Relaxed structures from a DFT study of interstitial H near the interface of pseudomorphic Si on Si0.75Ge0.25(001)

They can include metastable forms and reference structures, such as a clean host or a free molecule. Learned potentials proposed many of the starting structures, and made any amorphous part.

A periodic cell (Ge30HSi210, charge +1), relaxed in r2SCAN:
241
Lattice="12.287 0 0 0 12.287 0 0 0 32.6992" pbc="T T T"
Si 7.99 0.605 0.692
Si 11.673 1.872 0.697
Si 3.068 3.062 0.715
Si 6.744 4.328 0.694
Ge 10.441 5.528 0.719
Si 1.848 6.749 0.713
Si 5.522 8 0.711
Ge 9.208 9.222 0.718
Ge 0.636 10.407 0.696
Si 4.31 11.674 0.719
Si 6.162 6.166 2.049
Ge 0.013 0.027 2.082
Si 3.693 1.227 2.074
Ge 7.377 2.466 2.076
Si 11.07 3.668 2.098
Si 2.429 4.897 2.055
Si 9.841 7.378 2.113
Si 1.242 8.561 2.102
Si 4.902 9.83 2.081
Si 8.552 11.081 2.082
Si 1.88 0.616 3.45
Si 5.519 1.814 3.443
Si 0.607 4.316 3.442
Ge 4.287 5.548 3.421
Si 7.984 6.773 3.42
Si 3.068 9.221 3.449
Si 6.732 10.449 3.444
Si 9.246 3.058 3.458
Si 11.687 7.969 3.458
Ge 10.402 11.676 3.479
Si 6.141 0.003 4.811
Ge 1.218 2.457 4.839
Ge 4.912 3.659 4.847
Ge 8.609 4.923 4.824
Si 0.002 6.134 4.828
Si 3.643 7.386 4.813
Si 7.361 8.595 4.763
Si 11.072 9.8 4.801
Si 2.486 11.075 4.796
Si 9.808 1.255 4.864
Si 7.958 0.646 6.183
Si 11.639 1.842 6.229
Si 3.055 3.077 6.242
Si 6.766 4.291 6.222
Si 10.475 5.515 6.211
Si 1.837 6.744 6.186
Ge 5.528 7.956 6.165
Ge 9.217 9.164 6.163
Ge 0.622 10.462 6.183
Si 4.297 11.722 6.162
Si 1.216 8.576 7.532
Ge 4.922 9.874 7.548
Si 12.281 0.027 7.591
Si 3.683 1.236 7.567
Si 7.366 2.461 7.569
Si 11.055 3.683 7.587
Si 2.447 4.92 7.572
Si 6.132 6.107 7.573
Si 9.808 7.314 7.568
Ge 8.611 11.076 7.562
Si 1.844 0.634 8.927
Si 5.519 1.871 8.916
Si 9.205 3.057 8.934
Si 0.614 4.303 8.939
Si 4.296 5.493 8.926
Si 7.973 6.708 8.912
Ge 11.658 7.986 8.94
Ge 3.029 9.227 8.937
Si 6.766 10.449 8.937
Si 10.465 11.68 8.959
Ge 6.162 0.026 10.297
Si 9.813 1.219 10.292
Si 1.258 2.474 10.286
Si 4.905 3.677 10.31
Si 8.557 4.885 10.281
Si 0.019 6.129 10.31
Ge 3.687 7.334 10.333
Ge 7.374 8.58 10.3
Si 11.046 9.85 10.335
Si 2.393 11.086 10.299
Ge 10.409 5.555 11.648
Si 8.01 0.635 11.696
Ge 11.69 1.808 11.656
Si 3.067 3.08 11.676
Si 6.743 4.293 11.671
Si 1.82 6.731 11.706
Si 5.542 7.944 11.707
Si 9.212 9.243 11.69
Si 0.604 10.437 11.682
Ge 4.252 11.686 11.675
Si 7.381 2.472 13.033
Si 9.774 7.4 13.039
Si 1.241 8.6 13.024
Si 8.588 11.073 13.047
Si 3.639 1.249 13.054
Ge 11.044 3.684 13.074
Si 2.463 4.908 13.056
Si 6.144 6.118 13.063
Ge 4.918 9.802 13.081
Si 0.003 12.245 13.067
Si 1.838 0.579 14.415
Ge 5.519 1.846 14.423
Si 9.17 3.097 14.433
Si 0.642 4.278 14.404
Si 4.299 5.524 14.424
Si 7.971 6.761 14.423
Ge 11.649 8.016 14.391
Si 3.04 9.189 14.437
Si 6.78 10.454 14.444
Si 10.424 11.674 14.393
Ge 9.801 1.231 15.798
Ge 1.235 2.437 15.809
Si 4.912 3.713 15.811
Si 8.579 4.928 15.792
Ge 12.269 6.107 15.786
Si 3.69 7.369 15.783
Si 7.368 8.602 15.784
Si 11 9.862 15.772
Si 2.456 11.037 15.781
Si 6.136 12.265 15.809
Si 1.876 6.701 17.136
Si 5.531 7.977 17.146
Si 0.56 10.497 17.093
Si 7.947 0.603 17.184
Si 11.659 1.842 17.194
Si 3.1 3.08 17.179
Si 6.753 4.307 17.159
Si 10.406 5.503 17.172
Si 9.195 9.215 17.155
Si 4.284 11.675 17.153
Si 0.922 8.503 18.283
Si 12.284 0.001 18.538
Si 3.703 1.232 18.521
Si 7.366 2.464 18.52
Si 11.042 3.681 18.535
Si 2.457 4.901 18.547
Si 6.137 6.143 18.515
Si 9.777 7.355 18.502
Si 4.991 9.853 18.489
Si 8.611 11.06 18.521
H 2.09 9.013 19.238
Si 1.857 0.625 19.867
Si 5.536 1.848 19.883
Si 9.205 3.068 19.883
Si 0.604 4.293 19.879
Si 4.309 5.524 19.876
Si 7.962 6.753 19.883
Si 11.59 7.956 19.89
Si 6.796 10.456 19.895
Si 10.444 11.677 19.881
Si 3.384 9.325 20.108
Si 6.16 0.013 21.239
Si 9.831 1.231 21.236
Si 1.231 2.457 21.234
Si 4.921 3.687 21.239
Si 8.6 4.915 21.233
Si 0.004 6.135 21.231
Si 7.385 8.601 21.241
Si 11.062 9.839 21.229
Si 3.727 7.33 21.29
Si 2.478 11.131 21.299
Si 7.998 0.617 22.595
Si 11.676 1.844 22.585
Si 3.074 3.079 22.585
Si 6.764 4.301 22.591
Si 10.445 5.53 22.586
Si 1.836 6.768 22.596
Si 5.566 7.99 22.624
Si 9.227 9.216 22.594
Si 0.618 10.44 22.593
Si 4.339 11.707 22.629
Si 0.003 0.005 23.94
Si 7.381 2.461 23.944
Si 11.064 3.688 23.939
Si 2.459 4.919 23.94
Si 9.839 7.371 23.943
Si 8.61 11.061 23.945
Si 3.696 1.257 23.962
Si 6.161 6.135 23.96
Si 1.234 8.607 23.951
Si 4.926 9.838 23.957
Si 1.847 0.621 25.293
Si 5.543 1.856 25.304
Si 9.223 3.074 25.293
Si 0.617 4.306 25.292
Si 4.303 5.534 25.293
Si 8.003 6.758 25.303
Si 11.676 7.989 25.297
Si 3.079 9.223 25.298
Si 6.771 10.448 25.302
Si 10.451 11.676 25.296
Si 6.149 0.005 26.648
Si 9.836 1.233 26.648
Si 1.233 2.464 26.645
Si 4.921 3.695 26.65
Si 0.005 6.146 26.648
Si 3.691 7.377 26.643
Si 7.383 8.602 26.648
Si 11.064 9.834 26.647
Si 2.463 11.067 26.645
Si 8.609 4.912 26.65
Si 7.99 0.618 27.997
Si 11.679 1.85 27.999
Si 3.078 3.077 27.995
Si 6.762 4.304 28
Si 10.449 5.528 27.999
Si 1.849 6.764 27.994
Si 5.535 7.987 27.991
Si 9.222 9.22 27.999
Si 0.622 10.449 27.994
Si 4.304 11.679 27.997
Si 0.009 0.005 29.344
Si 3.69 1.236 29.349
Si 7.371 2.458 29.35
Si 2.463 4.921 29.344
Si 6.141 6.145 29.346
Si 9.829 7.371 29.344
Si 1.236 8.607 29.345
Si 4.921 9.829 29.338
Si 8.605 11.064 29.349
Si 11.063 3.689 29.355
Si 1.849 0.618 30.699
Si 5.529 1.847 30.707
Si 9.213 3.071 30.699
Si 0.626 4.307 30.698
Si 4.299 5.533 30.703
Si 7.98 6.762 30.691
Si 11.675 7.985 30.684
Si 3.085 9.213 30.694
Si 6.757 10.448 30.693
Si 10.452 11.683 30.692
Si 1.234 2.462 32.05
Si 8.576 4.914 32.034
Si 0.021 6.156 32.041
Si 7.346 8.597 32.038
Si 11.058 9.828 32.017
Si 2.497 11.064 32.035
Si 9.835 1.231 32.054
Si 4.904 3.69 32.059
Si 3.686 7.374 32.061
Si 6.145 12.286 32.053

A periodic cell (Ge30HSi210, net moment 1 μB), relaxed in r2SCAN:
241
Lattice="12.287 0 0 0 12.287 0 0 0 32.6992" pbc="T T T"
Si 7.99 0.603 0.69
Si 11.674 1.87 0.695
Si 3.069 3.059 0.713
Si 6.745 4.325 0.692
Ge 10.443 5.525 0.716
Si 1.849 6.746 0.711
Si 5.523 7.998 0.708
Ge 9.209 9.22 0.717
Ge 0.637 10.405 0.693
Si 4.311 11.671 0.716
Si 6.162 6.163 2.047
Ge 0.013 0.024 2.08
Si 3.693 1.224 2.072
Ge 7.377 2.464 2.074
Si 11.07 3.666 2.096
Si 2.43 4.894 2.053
Si 9.841 7.375 2.111
Si 1.242 8.558 2.1
Si 4.903 9.827 2.079
Si 8.552 11.079 2.08
Si 1.879 0.614 3.449
Si 5.519 1.812 3.442
Si 0.607 4.314 3.44
Ge 4.287 5.546 3.419
Si 7.983 6.771 3.418
Si 3.067 9.219 3.447
Si 6.732 10.447 3.443
Si 9.246 3.057 3.457
Si 11.687 7.967 3.457
Ge 10.402 11.674 3.478
Si 6.14 0.001 4.81
Ge 1.217 2.456 4.838
Ge 4.911 3.658 4.845
Ge 8.608 4.921 4.823
Si 0.001 6.133 4.827
Si 3.642 7.385 4.812
Si 7.359 8.593 4.761
Si 11.071 9.798 4.8
Si 2.485 11.074 4.795
Si 9.807 1.254 4.863
Si 7.956 0.644 6.182
Si 11.637 1.841 6.229
Si 3.053 3.077 6.241
Si 6.764 4.29 6.221
Si 10.474 5.514 6.211
Si 1.835 6.744 6.186
Ge 5.526 7.955 6.165
Ge 9.215 9.162 6.162
Ge 0.621 10.461 6.183
Si 4.296 11.72 6.161
Si 1.213 8.575 7.533
Ge 4.918 9.872 7.548
Si 12.279 0.025 7.59
Si 3.68 1.235 7.566
Si 7.364 2.459 7.568
Si 11.053 3.682 7.588
Si 2.446 4.92 7.573
Si 6.13 6.105 7.573
Si 9.806 7.313 7.568
Ge 8.608 11.073 7.561
Si 1.842 0.633 8.928
Si 5.516 1.871 8.915
Si 9.202 3.056 8.934
Si 0.612 4.302 8.94
Si 4.294 5.493 8.928
Si 7.97 6.707 8.912
Ge 11.655 7.985 8.941
Ge 3.026 9.226 8.939
Si 6.762 10.448 8.938
Si 10.461 11.677 8.956
Ge 6.155 0.025 10.297
Si 9.808 1.215 10.289
Si 1.254 2.472 10.288
Si 4.903 3.675 10.31
Si 8.554 4.885 10.282
Si 0.016 6.128 10.313
Ge 3.683 7.333 10.336
Ge 7.37 8.579 10.302
Si 11.043 9.849 10.337
Si 2.39 11.085 10.302
Ge 10.405 5.553 11.65
Si 8.002 0.634 11.693
Ge 11.683 1.8 11.653
Si 3.064 3.078 11.678
Si 6.739 4.293 11.673
Si 1.816 6.73 11.709
Si 5.538 7.944 11.712
Si 9.208 9.242 11.691
Si 0.6 10.434 11.685
Ge 4.249 11.684 11.68
Si 7.376 2.47 13.035
Si 9.772 7.4 13.041
Si 1.236 8.598 13.028
Si 8.578 11.073 13.043
Si 3.634 1.247 13.058
Ge 11.037 3.674 13.067
Si 2.459 4.904 13.056
Si 6.139 6.117 13.067
Ge 4.911 9.799 13.089
Si 12.283 12.242 13.068
Si 1.833 0.571 14.418
Ge 5.515 1.843 14.427
Si 9.165 3.094 14.433
Si 0.632 4.267 14.394
Si 4.291 5.526 14.429
Si 7.968 6.761 14.427
Ge 11.645 8.012 14.397
Si 3.034 9.185 14.445
Si 6.777 10.451 14.448
Si 10.413 11.669 14.387
Ge 9.8 1.228 15.796
Ge 1.232 2.433 15.807
Si 4.906 3.712 15.813
Si 8.576 4.926 15.794
Ge 12.267 6.091 15.777
Si 3.677 7.364 15.796
Si 7.364 8.6 15.793
Si 10.999 9.866 15.773
Si 2.449 11.034 15.791
Si 6.133 12.262 15.815
Si 1.844 6.705 17.13
Si 0.549 10.484 17.093
Si 7.95 0.598 17.186
Si 11.658 1.838 17.195
Si 3.095 3.079 17.182
Si 6.748 4.308 17.16
Si 10.404 5.504 17.172
Si 5.521 7.983 17.151
Si 9.199 9.212 17.157
Si 4.283 11.663 17.158
Si 0.895 8.501 18.271
Si 3.703 1.228 18.52
Si 7.365 2.461 18.519
Si 11.041 3.679 18.532
Si 2.45 4.909 18.539
Si 6.122 6.143 18.516
Si 9.773 7.352 18.509
Si 5 9.854 18.508
Si 8.625 11.059 18.525
Si 0.008 12.284 18.532
H 2.136 8.944 19.214
Si 1.861 0.617 19.869
Si 5.537 1.844 19.883
Si 9.205 3.064 19.882
Si 0.604 4.294 19.877
Si 4.297 5.526 19.878
Si 7.951 6.748 19.878
Si 11.585 7.953 19.873
Si 6.804 10.455 19.887
Si 10.46 11.673 19.877
Si 3.43 9.333 20.14
Si 6.159 0.006 21.236
Si 9.836 1.225 21.232
Si 1.236 2.456 21.229
Si 4.921 3.687 21.234
Si 8.598 4.913 21.228
Si 0.005 6.141 21.225
Si 7.38 8.597 21.237
Si 11.067 9.83 21.225
Si 3.743 7.338 21.296
Si 2.492 11.122 21.295
Si 7.999 0.613 22.589
Si 11.681 1.84 22.58
Si 3.078 3.076 22.584
Si 6.766 4.298 22.59
Si 10.448 5.527 22.578
Si 1.844 6.765 22.584
Si 5.571 7.977 22.626
Si 9.229 9.21 22.585
Si 0.625 10.437 22.581
Si 4.335 11.707 22.625
Si 7.383 2.457 23.94
Si 11.068 3.686 23.932
Si 2.465 4.919 23.933
Si 9.843 7.368 23.937
Si 1.24 8.604 23.941
Si 4.929 9.834 23.948
Si 8.611 11.054 23.938
Si 0.009 12.285 23.932
Si 3.706 1.256 23.963
Si 6.176 6.131 23.966
Si 1.852 0.618 25.288
Si 5.547 1.857 25.306
Si 9.227 3.071 25.289
Si 0.623 4.302 25.285
Si 4.311 5.53 25.29
Si 8.014 6.75 25.306
Si 11.683 7.986 25.288
Si 3.084 9.219 25.291
Si 6.771 10.443 25.297
Si 10.455 11.671 25.288
Si 6.152 0.001 26.643
Si 9.839 1.228 26.642
Si 1.235 2.46 26.639
Si 4.927 3.694 26.649
Si 0.009 6.142 26.641
Si 3.696 7.373 26.637
Si 7.387 8.598 26.643
Si 11.068 9.829 26.64
Si 2.466 11.062 26.639
Si 8.618 4.907 26.652
Si 7.993 0.615 27.992
Si 11.682 1.846 27.994
Si 3.081 3.073 27.99
Si 6.767 4.303 27.999
Si 10.457 5.523 27.998
Si 1.853 6.759 27.988
Si 5.539 7.983 27.986
Si 9.226 9.216 27.994
Si 0.624 10.444 27.988
Si 4.306 11.674 27.992
Si 0.011 0 29.339
Si 3.692 1.231 29.345
Si 7.373 2.454 29.346
Si 2.466 4.917 29.34
Si 6.144 6.143 29.345
Si 9.833 7.368 29.34
Si 1.239 8.602 29.339
Si 4.924 9.825 29.334
Si 8.607 11.061 29.345
Si 11.067 3.684 29.354
Si 1.85 0.613 30.695
Si 5.53 1.843 30.703
Si 9.215 3.067 30.696
Si 0.629 4.302 30.696
Si 4.302 5.53 30.7
Si 7.984 6.76 30.688
Si 11.678 7.981 30.681
Si 3.087 9.209 30.689
Si 6.759 10.445 30.69
Si 10.454 11.68 30.688
Si 1.236 2.457 32.048
Si 8.578 4.911 32.031
Si 0.023 6.152 32.038
Si 7.348 8.595 32.035
Si 11.059 9.825 32.014
Si 2.499 11.06 32.031
Si 6.146 12.282 32.05
Si 9.836 1.228 32.052
Si 4.906 3.686 32.055
Si 3.687 7.371 32.057

A periodic cell (Ge30HSi210, net moment 1 μB), relaxed in r2SCAN:
241
Lattice="12.287 0 0 0 12.287 0 0 0 32.6992" pbc="T T T"
Si 7.987 0.603 0.69
Si 11.669 1.87 0.696
Si 3.065 3.06 0.713
Si 6.741 4.325 0.692
Ge 10.439 5.525 0.717
Si 1.846 6.746 0.711
Si 5.52 7.998 0.708
Ge 9.206 9.219 0.716
Ge 0.634 10.405 0.693
Si 4.308 11.671 0.716
Si 6.162 6.163 2.047
Ge 0.013 0.024 2.079
Si 3.693 1.225 2.071
Ge 7.377 2.464 2.074
Si 11.07 3.666 2.097
Si 2.429 4.895 2.053
Si 9.84 7.375 2.111
Si 1.241 8.558 2.1
Si 4.902 9.827 2.079
Si 8.552 11.078 2.08
Si 1.883 0.611 3.448
Si 5.521 1.811 3.442
Si 0.609 4.312 3.441
Ge 4.289 5.545 3.421
Si 7.985 6.769 3.419
Si 3.069 9.217 3.448
Si 6.734 10.445 3.443
Si 9.248 3.055 3.458
Si 11.688 7.965 3.457
Ge 10.404 11.672 3.478
Si 6.145 -0.001 4.81
Ge 1.224 2.453 4.838
Ge 4.916 3.656 4.847
Ge 8.612 4.919 4.825
Si 0.006 6.13 4.828
Si 3.647 7.383 4.813
Si 7.363 8.591 4.762
Si 11.076 9.796 4.8
Si 2.49 11.071 4.796
Si 9.813 1.251 4.863
Si 7.964 0.64 6.182
Si 11.647 1.835 6.227
Si 3.061 3.071 6.244
Si 6.771 4.286 6.224
Si 10.48 5.51 6.212
Si 1.841 6.739 6.187
Ge 5.532 7.951 6.167
Ge 9.221 9.158 6.162
Ge 0.627 10.455 6.183
Si 4.303 11.715 6.162
Si 1.223 8.571 7.535
Si 0.002 0.019 7.59
Si 3.693 1.229 7.569
Si 7.375 2.455 7.57
Si 11.066 3.676 7.584
Si 2.455 4.915 7.575
Si 6.14 6.103 7.576
Si 9.815 7.31 7.568
Ge 4.93 9.869 7.552
Ge 8.617 11.069 7.561
Si 1.853 0.624 8.928
Si 5.531 1.861 8.919
Si 9.22 3.047 8.93
Si 0.623 4.295 8.941
Si 4.305 5.487 8.929
Si 7.982 6.703 8.915
Ge 11.666 7.978 8.942
Ge 3.038 9.22 8.941
Si 6.776 10.443 8.942
Si 10.473 11.668 8.956
Ge 6.175 0.017 10.309
Si 9.822 1.205 10.288
Si 1.266 2.462 10.286
Si 4.918 3.668 10.309
Si 8.58 4.877 10.275
Si 0.029 6.122 10.314
Ge 3.698 7.327 10.338
Ge 7.387 8.575 10.308
Si 11.057 9.841 10.339
Si 2.403 11.078 10.304
Si 8.029 0.621 11.706
Ge 11.697 1.787 11.65
Si 3.078 3.067 11.673
Si 6.77 4.276 11.656
Ge 10.423 5.548 11.656
Si 1.831 6.722 11.709
Si 5.555 7.936 11.714
Si 9.228 9.234 11.701
Si 0.615 10.427 11.688
Ge 4.263 11.675 11.684
Si 7.396 2.464 13.035
Si 6.184 6.097 13.041
Si 1.255 8.591 13.031
Si 3.647 1.241 13.061
Ge 11.052 3.659 13.064
Si 2.476 4.894 13.051
Si 9.797 7.396 13.056
Ge 4.927 9.791 13.095
Si 8.611 11.062 13.065
Si 0.011 12.233 13.073
Si 1.845 0.563 14.42
Ge 5.535 1.832 14.424
Si 9.18 3.093 14.438
Si 0.648 4.254 14.389
Si 4.341 5.492 14.386
Si 7.987 6.755 14.429
Ge 11.672 8.021 14.415
Si 10.449 11.658 14.422
Si 3.045 9.177 14.453
Si 6.795 10.444 14.453
Si 3.76 7.326 15.731
Ge 9.807 1.23 15.805
Ge 1.241 2.424 15.809
Si 4.927 3.698 15.809
Si 8.598 4.928 15.802
Ge 12.272 6.074 15.763
Si 7.381 8.594 15.798
Si 11.041 9.859 15.823
Si 2.459 11.031 15.799
Si 6.145 12.253 15.816
Si 2.002 6.418 16.948
Si 7.951 0.601 17.191
Si 11.651 1.879 17.198
Si 3.124 3.02 17.175
Si 6.765 4.304 17.161
Si 10.419 5.529 17.188
Si 5.538 7.974 17.155
Si 9.206 9.225 17.167
Si 0.578 10.547 17.155
Si 4.3 11.638 17.156
H 1.578 7.69 17.854
Si 12.266 0.055 18.543
Si 3.707 1.186 18.524
Si 7.365 2.461 18.522
Si 11.039 3.708 18.541
Si 2.5 4.816 18.548
Si 6.149 6.142 18.518
Si 9.822 7.388 18.519
Si 4.911 9.811 18.512
Si 8.585 11.057 18.535
Si 1.104 8.961 18.774
Si 1.845 0.629 19.88
Si 5.53 1.842 19.881
Si 9.201 3.076 19.885
Si 0.608 4.311 19.878
Si 4.311 5.536 19.881
Si 7.983 6.769 19.878
Si 11.609 8.015 19.937
Si 3.098 9.274 19.938
Si 6.743 10.441 19.881
Si 10.43 11.681 19.886
Si 6.142 0.004 21.236
Si 9.819 1.236 21.237
Si 1.228 2.47 21.232
Si 4.914 3.69 21.233
Si 8.594 4.924 21.23
Si 0.003 6.155 21.233
Si 3.674 7.375 21.231
Si 7.36 8.607 21.237
Si 11.022 9.857 21.271
Si 2.463 11.102 21.269
Si 7.979 0.619 22.591
Si 11.669 1.85 22.581
Si 3.069 3.087 22.585
Si 6.754 4.308 22.586
Si 10.44 5.538 22.579
Si 1.837 6.771 22.59
Si 5.517 7.994 22.584
Si 9.184 9.233 22.612
Si 0.607 10.458 22.593
Si 4.306 11.705 22.61
Si 12.28 0.012 23.943
Si 7.367 2.465 23.938
Si 11.054 3.695 23.934
Si 2.452 4.926 23.938
Si 6.135 6.151 23.936
Si 9.822 7.379 23.936
Si 1.221 8.614 23.941
Si 4.908 9.841 23.939
Si 3.685 1.255 23.952
Si 8.581 11.073 23.958
Si 1.838 0.628 25.292
Si 5.527 1.859 25.298
Si 9.212 3.077 25.286
Si 0.609 4.309 25.287
Si 4.295 5.538 25.289
Si 7.981 6.761 25.287
Si 11.665 7.994 25.288
Si 3.066 9.226 25.288
Si 6.743 10.453 25.301
Si 10.437 11.682 25.295
Si 6.131 0.01 26.647
Si 9.824 1.238 26.645
Si 1.224 2.469 26.643
Si 4.912 3.698 26.645
Si 8.594 4.917 26.64
Si 12.281 6.151 26.64
Si 3.681 7.381 26.636
Si 7.369 8.605 26.64
Si 11.054 9.836 26.641
Si 2.453 11.069 26.639
Si 7.978 0.619 27.993
Si 11.67 1.852 27.995
Si 3.07 3.08 27.992
Si 6.753 4.305 27.996
Si 10.437 5.53 27.99
Si 1.84 6.765 27.988
Si 5.526 7.988 27.986
Si 9.211 9.221 27.992
Si 0.612 10.45 27.988
Si 4.291 11.681 27.997
Si 0.001 0.006 29.34
Si 3.68 1.238 29.348
Si 7.363 2.458 29.346
Si 2.456 4.924 29.34
Si 6.134 6.146 29.342
Si 9.822 7.372 29.337
Si 1.229 8.608 29.34
Si 4.914 9.83 29.334
Si 8.597 11.064 29.343
Si 11.054 3.692 29.35
Si 1.841 0.618 30.697
Si 5.522 1.846 30.704
Si 9.206 3.07 30.695
Si 0.619 4.307 30.693
Si 4.294 5.533 30.7
Si 7.975 6.761 30.686
Si 11.669 7.984 30.679
Si 3.08 9.212 30.69
Si 6.751 10.447 30.689
Si 10.445 11.682 30.687
Si 1.228 2.462 32.047
Si 8.572 4.913 32.031
Si 0.017 6.156 32.037
Si 7.342 8.596 32.035
Si 11.054 9.827 32.013
Si 2.494 11.063 32.032
Si 6.141 12.285 32.05
Si 9.831 1.23 32.051
Si 4.9 3.689 32.056
Si 3.682 7.374 32.058
